Relaxed structures from a DFT study of the etch step (*O)Si(CH3)3 + HF(g) + NH3(g) → *OH + NH3(g) + SiF(CH3)3(g) (HF breaking the last Si-O back bond, with NH3 as the proton's relay) on α-cristobalite SiO2(101) with 2.4 OSiMe3 and 2.4 OH per nm²

They can include metastable forms and reference structures, such as a clean host or a free molecule. Learned potentials proposed many of the starting structures, and made any amorphous part.

A slab (C9H40O64Si35), relaxed in r2SCAN+rVV10 with the first 40 atoms held:
148
Lattice="12.8567 0 0 -2.0524 12.6918 0 0 0 27.5" pbc="T T F"
H 7.08 2.814 6
H 3.353 5.987 6
H -0.375 9.16 6
H 8.755 12.333 6
H 1.73 0.184 6.474
H 10.859 3.357 6.474
H 7.132 6.53 6.474
H 3.405 9.703 6.474
O 5.86 1.102 7.332
O 2.133 4.275 7.332
O 11.262 7.448 7.332
O 7.535 10.621 7.332
Si 6.589 2.542 7.355
Si 2.862 5.715 7.355
Si -0.866 8.888 7.355
Si 8.264 12.061 7.355
Si 2.254 0.295 7.843
O 9.267 0.518 7.773
Si 11.383 3.467 7.843
O 5.539 3.691 7.773
Si 7.656 6.64 7.843
O 1.812 6.864 7.773
Si 3.929 9.813 7.843
O 10.941 10.037 7.773
O 0 2.816 7.898
O 9.129 5.989 7.898
O 5.402 9.162 7.898
O 1.675 12.335 7.898
Si 5.232 0.017 8.345
O 2.383 1.84 8.29
Si 1.505 3.19 8.345
O 11.512 5.013 8.29
Si 10.634 6.363 8.345
O 7.785 8.186 8.29
Si 6.907 9.536 8.345
O 4.058 11.358 8.29
O 7.806 2.577 8.414
O 4.078 5.75 8.414
O 0.351 8.923 8.414
O 9.481 12.096 8.414
Si 9.102 1.72 8.84
Si 1.651 8.069 8.847
O 10.409 2.67 8.866
Si 5.379 4.892 8.853
O 6.682 5.847 8.865
O 2.956 9.019 8.864
Si 10.776 11.237 8.853
O -0.774 12.19 8.865
O 5.288 0.623 9.84
O 1.511 3.802 9.849
O 10.662 6.989 9.831
O 6.955 10.169 9.823
O 8.858 1.132 10.318
O 1.452 7.508 10.347
O 10.558 10.664 10.346
O 5.191 4.324 10.354
O 5.584 8.434 11.24
Si 4.681 0.332 11.303
O 0.184 2.072 11.302
Si 0.946 3.499 11.332
O 9.327 5.247 11.272
Si 10.055 6.693 11.294
Si 6.338 9.867 11.275
O 1.83 11.616 11.268
O 5.282 11.029 11.64
O 3.656 1.522 11.67
O 9.004 7.854 11.678
Si 9.454 1.27 11.809
O -0.098 4.648 11.791
O 10.918 0.599 11.868
Si 5.738 4.472 11.873
Si 2.006 7.669 11.857
Si -1.742 10.786 11.861
O 7.212 3.83 12.015
O 3.478 7.027 11.991
O -0.264 10.147 11.95
Si 12.412 0.998 12.342
O 9.607 2.818 12.256
O 5.848 6.023 12.32
Si 5.009 7.398 12.348
O 2.118 9.21 12.334
O -1.625 12.331 12.334
O 5.846 0.316 12.426
O 2.143 3.506 12.418
Si 8.746 4.187 12.355
O 11.25 6.706 12.382
O 7.515 9.89 12.378
Si 1.243 10.571 12.362
O 8.452 0.488 12.801
Si 3.467 2.658 12.804
O 4.73 3.668 12.845
Si -0.285 5.882 12.821
O 0.999 6.86 12.823
Si 8.818 9.022 12.792
O 10.121 9.971 12.84
Si 5.133 12.17 12.778
O 5.21 8.025 13.839
O 12.441 1.574 13.858
O 8.825 4.801 13.857
O 1.345 11.185 13.858
H 12.185 2.488 14.014
H 4.901 8.925 13.998
H 1.161 12.122 13.99
O 3.294 1.919 14.221
H 9.682 5.1 14.175
O 5.037 11.451 14.214
O -0.511 5.338 14.328
O 8.609 8.396 14.273
H 7.773 7.939 14.415
H -0.504 8.454 14.775
H 7.982 12.059 15.006
H 10.735 7.898 15.214
H 6.443 1.31 15.502
H 8.18 1.584 15.496
H 1.993 6.706 15.469
C -1.076 7.9 15.525
H 1.028 3.438 15.584
H 7.661 10.435 15.618
H 4.037 4.548 15.709
Si 5.63 11.864 15.721
Si -0.398 6.189 15.776
C 7.45 11.494 15.777
Si 3.169 2.232 15.851
C 7.384 1 15.964
H 5.346 3.408 16.005
H 0.759 1.776 16.106
C 1.399 2.65 16.242
C 4.311 3.644 16.261
C 1.388 6.311 16.29
H 4.661 0.353 16.5
H -1.011 8.465 16.46
H 0.921 12.533 16.454
H 1.816 5.358 16.599
C 3.641 0.662 16.729
H 10.38 5.218 16.709
H 7.875 11.777 16.744
H 4.931 9.745 16.763
H 3.605 10.909 16.782
C 4.683 10.799 16.917
H 7.342 1.276 17.02
H 11.77 4.177 17.041
C 11.437 5.216 16.988
H 1.482 7.007 17.128
H 1.298 2.995 17.275
H 4.274 3.884 17.327
H 3.568 0.792 17.812
H 11.508 5.642 17.992
H 4.923 11.045 17.954

A slab (C9H40O64Si35), relaxed in r2SCAN+rVV10 with the first 40 atoms held:
148
Lattice="12.8567 0 0 -2.0524 12.6918 0 0 0 27.5" pbc="T T F"
H 7.08 2.814 6
H 3.353 5.987 6
H -0.375 9.16 6
H 8.755 12.333 6
H 1.73 0.184 6.474
H 10.859 3.357 6.474
H 7.132 6.53 6.474
H 3.405 9.703 6.474
O 5.86 1.102 7.332
O 2.133 4.275 7.332
O 11.262 7.448 7.332
O 7.535 10.621 7.332
Si 6.589 2.542 7.355
Si 2.862 5.715 7.355
Si -0.866 8.888 7.355
Si 8.264 12.061 7.355
Si 2.254 0.294 7.843
O 9.266 0.518 7.774
Si 11.383 3.467 7.843
O 5.539 3.691 7.774
Si 7.656 6.64 7.843
O 1.812 6.864 7.774
Si 3.929 9.813 7.843
O 10.942 10.037 7.774
O 0 2.816 7.898
O 9.129 5.989 7.898
O 5.402 9.162 7.898
O 1.675 12.335 7.898
Si 5.232 0.017 8.345
O 2.383 1.84 8.29
Si 1.505 3.19 8.345
O 11.512 5.013 8.29
Si 10.634 6.363 8.345
O 7.785 8.186 8.29
Si 6.907 9.536 8.345
O 4.058 11.358 8.29
O 7.806 2.577 8.414
O 4.078 5.75 8.414
O 0.351 8.923 8.414
O 9.48 12.096 8.414
Si 9.102 1.722 8.842
Si 1.652 8.069 8.848
O 10.411 2.67 8.867
Si 5.376 4.893 8.851
O 6.682 5.845 8.866
O 2.956 9.02 8.864
Si 10.775 11.236 8.858
O -0.774 12.188 8.866
O 5.29 0.617 9.842
O 1.519 3.796 9.848
O 10.688 6.979 9.832
O 6.946 10.18 9.82
O 8.855 1.161 10.33
O 1.466 7.506 10.349
O 5.159 4.335 10.35
O 10.55 10.67 10.356
O 5.606 8.415 11.225
Si 4.678 0.325 11.304
O 0.214 2.057 11.314
Si 0.96 3.493 11.333
O 9.334 5.247 11.277
Si 10.09 6.678 11.296
Si 6.334 9.861 11.27
O 1.821 11.613 11.268
O 3.661 1.52 11.669
O 9.033 7.844 11.654
O 5.267 11.001 11.663
Si 9.443 1.285 11.825
O -0.087 4.642 11.775
O 10.914 0.63 11.868
O 7.214 3.821 11.934
Si 5.738 4.463 11.856
Si 2.01 7.668 11.863
Si 11.099 10.779 11.878
O 3.492 7.042 12.01
O -0.276 10.15 11.959
O 9.574 2.819 12.33
O 5.862 6.011 12.328
Si 5.029 7.391 12.345
O 2.11 9.211 12.337
O 5.842 0.302 12.429
Si 12.409 1.005 12.358
O 2.162 3.516 12.414
Si 8.729 4.198 12.358
O 11.273 6.696 12.392
O 7.523 9.889 12.361
Si 1.234 10.57 12.365
O -1.657 12.318 12.37
O 8.452 0.467 12.797
Si 3.477 2.656 12.804
O 4.751 3.656 12.846
Si -0.266 5.858 12.832
O 1.012 6.85 12.824
Si 8.807 8.996 12.77
Si 5.128 12.158 12.789
O 10.115 9.938 12.855
O 5.268 8.041 13.828
O 12.431 1.594 13.868
O 8.841 4.795 13.863
O 1.341 11.187 13.86
H 12.131 2.495 14.021
H 8.658 5.728 14.011
H 4.874 8.905 14.003
H 1.157 12.123 13.992
O 3.299 1.917 14.22
O 8.484 8.277 14.199
O 5.042 11.464 14.238
O -0.44 5.28 14.322
H 7.538 8.222 14.389
H -0.707 8.345 14.844
H 8.036 12.014 14.891
H 10.558 7.696 15.241
H 8.272 1.593 15.419
H 6.538 1.348 15.595
H 1.03 3.387 15.626
C 11.595 7.747 15.572
H 7.722 10.418 15.58
H 4.005 4.551 15.712
H 1.836 6.841 15.702
C 7.527 11.486 15.701
Si 5.71 11.883 15.713
Si -0.5 6.066 15.8
Si 3.19 2.217 15.854
C 7.514 1.024 15.963
H 5.345 3.44 15.986
H 0.792 1.716 16.126
C 1.421 2.596 16.27
C 4.307 3.652 16.255
C 1.24 6.285 16.431
H 1.007 12.51 16.44
H 4.735 0.369 16.456
H 10.328 4.85 16.467
H -1.244 8.294 16.519
H 1.746 5.341 16.631
H 7.992 11.798 16.64
C 3.713 0.652 16.71
H 4.992 9.783 16.787
C 11.321 4.986 16.902
H 3.726 11.004 16.91
H 7.581 1.302 17.018
H 11.77 3.998 17.026
C 4.805 10.845 16.963
H 1.325 2.924 17.308
H 4.278 3.885 17.323
H 1.234 6.864 17.359
H 3.661 0.771 17.795
H 11.2 5.428 17.893
H 5.131 11.071 17.981

A slab (C9H40O64Si35), relaxed in r2SCAN+rVV10 with the first 40 atoms held:
148
Lattice="12.8567 0 0 -2.0524 12.6918 0 0 0 27.5" pbc="T T F"
H 7.08 2.814 6
H 3.353 5.987 6
H -0.375 9.16 6
H 8.755 12.333 6
H 1.73 0.184 6.474
H 10.859 3.357 6.474
H 7.132 6.53 6.474
H 3.405 9.703 6.474
O 5.86 1.102 7.332
O 2.133 4.275 7.332
O 11.262 7.448 7.332
O 7.535 10.621 7.332
Si 6.589 2.542 7.355
Si 2.862 5.715 7.355
Si -0.866 8.888 7.355
Si 8.264 12.061 7.355
Si 2.254 0.295 7.843
O 9.267 0.518 7.773
Si 11.383 3.467 7.843
O 5.539 3.691 7.773
Si 7.656 6.64 7.843
O 1.812 6.864 7.773
Si 3.929 9.813 7.843
O 10.941 10.037 7.773
O 0 2.816 7.898
O 9.129 5.989 7.898
O 5.402 9.162 7.898
O 1.675 12.335 7.898
Si 5.232 0.017 8.345
O 2.383 1.84 8.29
Si 1.505 3.19 8.345
O 11.512 5.013 8.29
Si 10.634 6.363 8.345
O 7.785 8.186 8.29
Si 6.907 9.536 8.345
O 4.058 11.358 8.29
O 7.806 2.577 8.414
O 4.078 5.75 8.414
O 0.351 8.923 8.414
O 9.481 12.096 8.414
Si 9.102 1.721 8.839
Si 1.651 8.069 8.847
O 10.409 2.671 8.866
Si 5.379 4.892 8.853
O 6.682 5.846 8.865
O 2.956 9.019 8.864
Si 10.776 11.237 8.853
O -0.774 12.19 8.865
O 5.291 0.621 9.841
O 1.514 3.804 9.847
O 10.663 6.988 9.831
O 6.952 10.169 9.824
O 8.861 1.132 10.317
O 1.452 7.507 10.347
O 10.555 10.666 10.346
O 5.191 4.323 10.354
O 5.587 8.43 11.241
Si 4.685 0.326 11.304
O 0.192 2.064 11.293
Si 0.949 3.493 11.329
O 9.327 5.244 11.268
Si 10.057 6.689 11.294
Si 6.34 9.863 11.278
O 1.839 11.608 11.269
O 3.658 1.514 11.67
O 9.006 7.85 11.679
O 5.284 11.022 11.654
Si 9.458 1.27 11.807
O -0.1 4.637 11.79
O 10.922 0.6 11.869
Si 5.738 4.468 11.873
Si 2.005 7.663 11.858
O -0.263 10.146 11.94
Si -1.741 10.785 11.86
O 7.213 3.828 12.013
O 3.479 7.025 11.988
Si 12.418 0.998 12.34
O 9.611 2.818 12.254
O 5.847 6.018 12.323
Si 5.009 7.395 12.349
O 2.113 9.203 12.341
O -1.624 12.328 12.339
O 5.849 0.313 12.428
O 2.145 3.502 12.415
Si 8.747 4.186 12.352
O 11.253 6.699 12.38
O 7.52 9.885 12.378
Si 1.242 10.566 12.36
O 8.457 0.488 12.799
Si 3.468 2.651 12.803
O 4.732 3.661 12.844
Si -0.285 5.871 12.82
O 1.001 6.847 12.821
Si 8.823 9.018 12.793
O 10.126 9.967 12.84
Si 5.138 12.171 12.785
O 5.21 8.021 13.841
O 12.451 1.585 13.852
O 8.826 4.801 13.854
O 1.335 11.183 13.856
H 12.206 2.502 14.002
H 4.911 8.924 14.001
H 1.156 12.121 13.984
O 3.292 1.913 14.22
H 9.692 5.058 14.187
O 5.048 11.469 14.23
O -0.514 5.325 14.326
O 8.617 8.391 14.274
H 7.791 7.916 14.413
H -0.494 8.433 14.75
H 8.029 12.039 14.945
H 10.75 7.904 15.234
H 8.264 1.593 15.446
H 2.002 6.668 15.468
C -1.054 7.895 15.52
H 6.525 1.351 15.551
H 1.022 3.395 15.621
H 7.695 10.423 15.572
H 4.02 4.55 15.689
C 7.505 11.486 15.73
Si 5.691 11.884 15.717
Si -0.394 6.177 15.774
Si 3.184 2.224 15.851
C 7.484 1.026 15.96
H 5.345 3.43 15.987
H 0.786 1.723 16.124
C 4.308 3.654 16.246
C 1.413 2.605 16.266
C 1.393 6.278 16.288
H 4.716 0.365 16.444
H -0.957 8.469 16.447
H 0.981 12.525 16.472
H 1.808 5.318 16.592
C 3.703 0.662 16.717
H 10.376 5.211 16.696
H 7.956 11.766 16.686
H 4.98 9.784 16.789
C 4.764 10.844 16.949
H 3.685 10.98 16.86
H 7.507 1.307 17.016
C 11.43 5.217 16.987
H 11.766 4.181 17.062
H 1.496 6.968 17.129
H 1.316 2.936 17.304
H 4.273 3.901 17.31
H 3.677 0.795 17.802
H 11.489 5.661 17.983
H 5.053 11.086 17.975
